Relaxed surfaces of Ba2Hg6ScCr3Os4O24 (R-3)

Miller indices refer to the conventional cell with roughly a = 11.0 Å, c = 13.4 Å. A slab's termination, or an adsorbate's site, needn't be the most stable one. Unless it was free, the lattice is the bulk crystal's, which may come from another functional.

A (10-11) slab (4 Ba, 6 Cr, 12 Hg, 48 O, 8 Os and 2 Sc atoms, net moment 8 μB), relaxed in r2SCAN+rVV10 with the first 32 atoms held:
80
Lattice="7.7765 0 0 0.01 7.7942 0 0 0 31.3957" pbc="T T F"
O 2.044 0.403 13.419
O 0.325 5.81 13.375
O 3.577 5.91 13.395
O 1.958 3.601 13.454
Sc 0.024 0.033 13.731
Os 3.912 0.033 13.731
Os 0.029 3.93 13.731
Cr 3.917 3.93 13.731
O 5.876 4.26 14.008
O 5.789 7.458 14.043
O 4.257 1.951 14.067
O 7.509 2.051 14.088
Ba 1.988 1.999 15.695
Hg 5.853 2.003 15.701
O 3.631 4.203 15.694
O 0.352 4.257 15.663
Hg 1.992 5.863 15.69
Hg 5.852 5.865 15.696
O 0.381 7.528 15.748
O 3.57 7.526 15.652
O 4.198 2.004 17.346
O 7.522 1.976 17.29
O 5.856 4.242 17.342
O 5.888 7.521 17.318
Os 0.03 0.042 17.628
Cr 3.918 0.042 17.628
Cr 0.035 3.939 17.628
Os 3.923 3.939 17.628
O 1.958 0.357 17.939
O 1.99 3.636 17.915
O 3.647 5.873 17.911
O 0.324 5.901 17.966
Hg 0.596 5.205 7.562
Ba 1.961 1.961 7.882
O 3.59 4.103 8.012
O 0.412 7.639 7.972
O 4.043 1.944 9.482
O 7.685 2.01 9.467
O 5.871 7.627 9.589
Os 7.729 0.071 9.738
Os 3.982 3.915 9.728
O 5.829 4.098 9.675
Cr 3.984 0.064 9.982
Cr 7.769 3.884 9.978
O 1.963 0.318 10.081
O 2.005 3.678 10.116
O 3.734 5.868 10.102
O 0.201 5.947 10.16
O 7.422 0.417 11.679
Hg 2.006 1.987 11.715
Hg 1.997 5.877 11.67
O 4.261 0.332 11.832
Hg 5.828 2.018 11.784
O 4.215 3.609 11.77
O 7.513 3.635 11.822
Ba 5.837 5.87 11.771
O 7.475 0.322 19.524
Hg 5.861 2.002 19.543
O 4.202 3.67 19.534
O 4.269 0.347 19.576
Hg 1.966 2.027 19.607
O 7.479 3.615 19.58
Hg 1.978 5.891 19.617
Ba 5.855 5.882 19.57
O 2.067 0.285 21.076
O 1.908 3.739 21.195
O 0.2 5.802 21.208
O 3.699 5.946 21.169
Sc 0.033 0.089 21.444
Cr 3.928 3.917 21.378
Os 3.916 0.093 21.625
O 4.125 1.954 21.724
Os 0.01 3.923 21.66
O 5.897 4.121 21.691
O 5.76 7.637 21.735
O 7.632 2.082 21.775
O 0.3 4.194 23.317
O 3.501 7.638 23.256
Hg 3.268 4.516 23.961
Hg 5.694 2.186 24.261

A (10-11) slab (4 Ba, 6 Cr, 12 Hg, 48 O, 8 Os and 2 Sc atoms, net moment 6.8 μB), relaxed in r2SCAN+rVV10 with the first 29 atoms held:
80
Lattice="7.7765 0 0 0.01 7.7942 0 0 0 29.8459" pbc="T T F"
Sc 0.012 0.017 12.135
Os 3.9 0.017 12.135
Os 0.017 3.914 12.135
Cr 3.905 3.914 12.135
O 5.864 4.243 12.412
O 5.778 7.441 12.447
O 4.245 1.935 12.471
O 7.497 2.034 12.492
Ba 1.977 1.983 14.099
Hg 5.842 1.986 14.105
O 0.34 4.24 14.067
O 3.619 4.186 14.098
Hg 1.98 5.846 14.094
Hg 5.84 5.849 14.1
O 3.558 7.509 14.056
O 0.369 7.512 14.151
O 4.187 1.988 15.75
O 7.51 1.96 15.694
O 5.844 4.225 15.746
O 5.876 7.504 15.722
Os 0.018 0.025 16.032
Cr 3.906 0.025 16.032
Cr 0.023 3.922 16.032
Os 3.911 3.922 16.032
O 1.946 0.34 16.343
O 1.978 3.619 16.319
O 3.635 5.856 16.315
O 0.312 5.885 16.37
O 7.453 0.333 17.913
O 7.686 1.91 7.952
O 3.994 1.962 8.011
O 5.811 4.018 8.003
O 5.87 7.64 7.958
Os 7.727 0.042 8.24
Cr 3.92 0.057 8.331
Os 3.961 3.819 8.342
O 1.934 0.127 8.445
Cr 7.741 3.803 8.354
O 0.155 5.838 8.392
O 3.743 5.802 8.425
O 1.957 3.692 8.589
Hg 1.961 1.943 10.044
Hg 1.952 5.84 10
O 7.515 0.245 10.08
Ba 5.843 5.844 10.121
O 4.317 0.349 10.205
O 7.392 3.535 10.212
O 4.202 3.654 10.192
Hg 5.848 1.944 10.26
O 0.328 5.786 11.714
O 2.043 0.43 11.753
O 1.935 3.579 11.844
O 3.563 5.911 11.754
O 4.183 3.662 17.929
O 4.239 0.35 17.963
Hg 1.934 1.992 17.983
Hg 5.828 1.976 17.964
O 7.448 3.582 17.973
Hg 1.962 5.867 17.994
Ba 5.829 5.871 17.966
O 0.214 5.72 19.543
O 3.621 5.962 19.546
O 2.073 0.352 19.568
O 1.869 3.591 19.608
Cr 3.836 3.972 19.922
Os 3.934 0.107 19.953
Os 7.694 3.866 19.962
O 5.831 4.183 20.13
O 5.751 7.557 20.089
Sc 0.039 7.751 20.069
O 4.105 1.994 20.199
O 7.55 2.019 20.226
O 0.182 4.152 21.7
O 3.36 4.284 21.743
O 3.666 7.705 21.704
Hg 2.032 5.851 21.895
O 0.763 7.443 21.904
Ba 1.998 2.024 22.032
Hg 5.74 5.454 22.413
Hg 5.834 2.006 22.587

A (11-20) slab (4 Ba, 6 Cr, 12 Hg, 48 O, 8 Os and 2 Sc atoms, net moment 12 μB), relaxed in r2SCAN+rVV10 with the first 32 atoms held:
80
Lattice="7.7765 0 0 0.0218 11.0346 0 0 0 27.2368" pbc="T T F"
O 5.854 2.317 12.228
Os 0.006 2.759 12.225
Cr 3.894 2.759 12.225
O 1.934 3.201 12.223
Hg 1.97 5.519 12.202
Hg 5.83 5.524 12.204
Os 0.017 8.276 12.225
Cr 3.905 8.276 12.225
O 5.864 8.705 12.189
Hg 1.98 11.028 12.247
Hg 5.84 11.033 12.249
O 1.946 7.847 12.262
O 7.441 4.305 13.34
O 4.252 4.374 13.406
O 0.34 9.872 13.363
O 3.619 9.855 13.423
O 0.29 1.628 13.831
O 3.614 1.569 13.812
O 7.497 7.197 13.805
O 4.245 7.112 13.861
O 2.033 5.559 14.496
O 5.822 0.012 14.562
Cr 0.001 0 14.978
Os 3.889 0 14.978
Hg 1.959 2.732 14.975
Ba 5.824 2.738 14.976
Sc 0.012 5.517 14.978
Os 3.9 5.517 14.978
Ba 1.977 8.296 14.98
Hg 5.842 8.303 14.982
O 1.978 11.023 15.395
O 5.768 5.476 15.46
O 4.063 9.722 8.044
O 3.811 4.21 8.077
Hg 6.402 2.442 8.265
Hg 1.327 7.731 8.399
O 4.126 1.372 8.598
O 3.679 6.875 8.612
O 1.967 11.02 9.061
O 5.901 5.478 9.222
Ba 2.042 2.665 9.358
Os 3.977 5.34 9.423
Ba 5.757 8.16 9.384
Os 3.846 10.858 9.373
O 1.954 5.272 9.748
O 5.79 10.792 9.739
Sc 0.037 10.955 9.673
Cr 7.769 5.434 9.825
O 0.259 9.332 10.65
O 7.578 3.854 10.655
O 4.108 3.979 10.7
O 3.669 9.497 10.659
O 0.294 1.261 11.038
O 3.494 1.119 11.112
O 4.261 6.652 11.137
O 7.533 6.752 11.051
O 7.497 9.379 16.04
O 3.536 3.881 16.085
O 4.191 9.498 16.144
O 0.284 3.693 16.183
O 4.203 1.165 16.487
O 7.488 1.189 16.503
O 3.517 6.686 16.55
O 0.34 6.941 16.551
Cr 3.921 8.245 17.445
Cr 3.787 2.634 17.478
O 5.807 3.005 17.72
O 1.99 2.053 17.837
Os 7.621 2.598 17.79
O 5.837 7.879 17.764
Os 7.648 8.202 17.798
O 2.065 8.799 17.778
Hg 1.981 10.943 17.871
O 7.574 9.749 18.609
O 0.209 4.08 18.678
Hg 2.814 4.967 18.784
Hg 5.208 10.744 18.807
Hg 5.882 5.463 18.875
O 7.568 1.487 19.104
O 0.133 7.1 19.125

A (01-12) slab (4 Ba, 6 Cr, 12 Hg, 48 O, 8 Os and 2 Sc atoms, net moment 11.6 μB), relaxed in r2SCAN+rVV10 with the first 32 atoms held:
80
Lattice="7.7942 0 0 0.0067 11.002 0 0 0 27.241" pbc="T T F"
O 1.991 0.435 12.196
Hg 1.94 2.746 12.23
Hg 5.803 2.747 12.238
O 1.94 5.079 12.242
Os 3.874 5.476 12.239
Cr 7.771 5.476 12.239
O 5.808 5.872 12.237
Hg 1.945 8.204 12.24
Hg 5.807 8.205 12.249
Os 3.877 10.977 12.239
Sc 7.774 10.977 12.239
O 5.757 10.517 12.282
O 4.197 1.533 13.411
O 3.569 7.043 13.406
O 0.289 7.079 13.409
O 7.395 1.622 13.45
O 4.137 4.312 13.811
O 3.551 9.836 13.832
O 7.46 4.328 13.887
O 0.279 9.794 13.909
O 1.887 2.715 14.514
O 5.832 8.257 14.552
Cr 3.865 2.719 14.994
Os 7.763 2.719 14.994
Ba 1.932 5.47 14.972
Hg 5.795 5.467 14.977
Cr 3.869 8.22 14.994
Os 7.766 8.22 14.994
Hg 1.942 10.973 15.011
Ba 5.806 10.97 15.016
O 1.906 8.183 15.436
O 5.844 2.723 15.474
O 0.144 1.546 8
O 7.602 6.971 8.076
Hg 2.609 4.937 8.331
Hg 5.172 10.332 8.316
O 0.241 4.202 8.672
O 7.553 9.598 8.656
O 2.001 8.169 9.127
O 5.794 2.74 9.18
Ba 1.871 10.918 9.273
Os 7.712 2.622 9.378
Ba 5.89 5.423 9.375
Os 0.124 8.054 9.438
O 1.959 2.511 9.748
Cr 3.929 2.657 9.819
Cr 3.872 8.176 9.836
O 5.832 8.011 9.898
O 7.571 1.264 10.614
O 4.134 1.091 10.669
O 3.644 6.604 10.68
O 0.211 6.659 10.673
O 4.12 4.01 11.001
O 3.584 9.529 10.994
O 0.454 9.28 11.075
O 7.38 3.859 11.16
O 4.189 6.534 16.05
O 0.275 1.103 16.091
O 3.587 1.066 16.052
O 7.484 6.661 16.15
O 0.316 3.851 16.515
O 3.581 3.994 16.522
O 7.461 9.381 16.529
O 4.119 9.479 16.484
Cr 0.039 10.887 17.506
Sc 7.686 5.398 17.609
O 5.907 0.394 17.775
O 1.904 5.96 17.803
Os 3.889 10.789 17.815
Hg 5.819 2.547 17.938
Os 3.838 5.274 17.859
Hg 1.917 8.118 17.885
O 1.923 10.284 17.873
O 5.749 4.693 17.969
O 3.586 1.306 18.638
O 4.224 6.757 18.669
Hg 1.246 2.224 18.759
Hg 6.483 7.999 18.905
O 4.229 9.67 19.115
O 3.397 4.182 19.152

A (0001) slab (6 Ba, 9 Cr, 18 Hg, 72 O, 12 Os and 3 Sc atoms, net moment 14.3 μB), relaxed in r2SCAN+rVV10 with the first 40 atoms held:
120
Lattice="11.002 0 0 -5.4931 9.5339 0 0 0 28.5602" pbc="T T F"
O 1.109 3.85 12.416
O -2.782 6.675 12.404
O 1.582 8.619 12.427
Hg 2.741 1.621 12.788
O 5.866 1.619 12.785
Hg 8.199 1.614 12.795
O 3.902 3.621 12.775
O 6.632 4.32 12.774
Hg 5.476 6.346 12.781
Ba -0.027 6.375 12.753
O 4.296 8.34 12.841
O -0.491 1.637 12.853
O -3.877 9.154 12.856
O -1.591 4.139 13.136
O 2.686 6.129 13.147
O -1.17 8.85 13.176
Os -0.032 3.196 13.904
Os 5.469 3.196 13.904
Os -2.779 7.963 13.904
Os 2.722 7.963 13.904
O 6.614 7.076 14.632
O 8.251 0.263 14.661
O 1.526 2.253 14.672
Hg 5.461 0.046 15.028
O 4.305 2.072 15.034
O 7.035 2.772 15.034
O 0.426 4.755 14.955
Hg 2.738 4.778 15.013
O 5.071 4.773 15.024
Hg 8.196 4.771 15.02
O -1.681 6.772 14.952
O 1.148 7.586 14.967
Ba 10.964 0.018 15.055
O -1.174 2.542 15.392
O 3.862 7.307 15.381
O -2.776 9.251 15.404
Cr 2.712 1.61 16.156
Cr 8.213 1.61 16.156
Sc -0.035 6.377 16.156
Cr 5.466 6.377 16.156
O 8.144 0.467 8.028
O 1.772 2.231 8.029
O 6.498 6.876 8.032
Ba 10.969 0.009 8.083
Hg -2.6 4.744 8.248
Hg 2.672 4.957 8.245
Hg -0.147 9.412 8.242
O 0.915 7.638 8.348
O 0.603 4.921 8.353
O -1.593 6.552 8.352
O 4.384 1.721 8.462
O 7.288 2.988 8.467
O 4.749 4.87 8.464
O -1.202 2.377 8.749
O 4.009 7.341 8.747
O -2.892 9.378 8.753
Os 2.732 1.59 9.342
Os 8.227 1.619 9.341
Os 5.46 6.369 9.346
Os -0.024 6.371 9.364
O 6.659 0.802 10.227
O 2.809 3.358 10.225
O 6.948 5.42 10.233
O 9.322 0.404 10.419
O 1.137 1.246 10.424
O 5.948 7.922 10.421
Hg 0.021 3.226 10.471
Ba 5.471 3.194 10.459
Hg -2.77 7.903 10.469
Hg 2.673 7.986 10.475
O -1.107 5.145 10.578
O 1.579 6.05 10.578
O -0.535 7.928 10.58
O 3.838 0.945 10.913
O 8.234 2.884 10.919
O 4.353 5.73 10.922
Cr 5.469 0.041 11.64
Sc 10.971 0.017 11.642
Cr 2.741 4.774 11.648
Cr 8.209 4.751 11.655
O 6.543 0.63 16.971
O 2.677 3.564 17.006
O 7.118 5.426 16.994
O 9.358 0.355 17.198
O 1.045 1.255 17.2
Hg 0.079 3.243 17.184
Hg -2.813 7.807 17.179
O 5.976 7.991 17.199
Hg 2.591 8.065 17.154
Ba 5.461 3.196 17.26
O -1.118 5.095 17.443
O -0.598 7.935 17.436
O 1.585 6.061 17.475
O 3.876 0.952 17.571
O 8.182 2.952 17.577
O 4.296 5.704 17.645
Os 10.96 0.014 18.326
Os 5.295 0.066 18.448
Os 8.226 4.627 18.456
Os 2.823 4.895 18.466
O -2.708 6.377 19.421
O 4.407 8.442 19.437
O 1.296 8.663 19.385
O -4.046 9.189 19.446
O -0.462 1.477 19.455
O 1.294 4.068 19.526
O 5.668 1.566 19.559
O 3.939 3.814 19.553
O 6.743 4.197 19.575
Ba -0.051 6.368 19.674
O -1.534 4.058 19.918
O -1.305 8.799 19.906
Cr -0.082 3.068 19.958
O 2.712 6.235 19.963
Cr -2.897 8.039 19.988
Cr 2.83 7.996 19.956
Sc 5.448 3.182 20.522
Hg 8.157 1.268 21.123
Hg 5.765 6.517 21.136
Hg 2.594 1.752 21.207
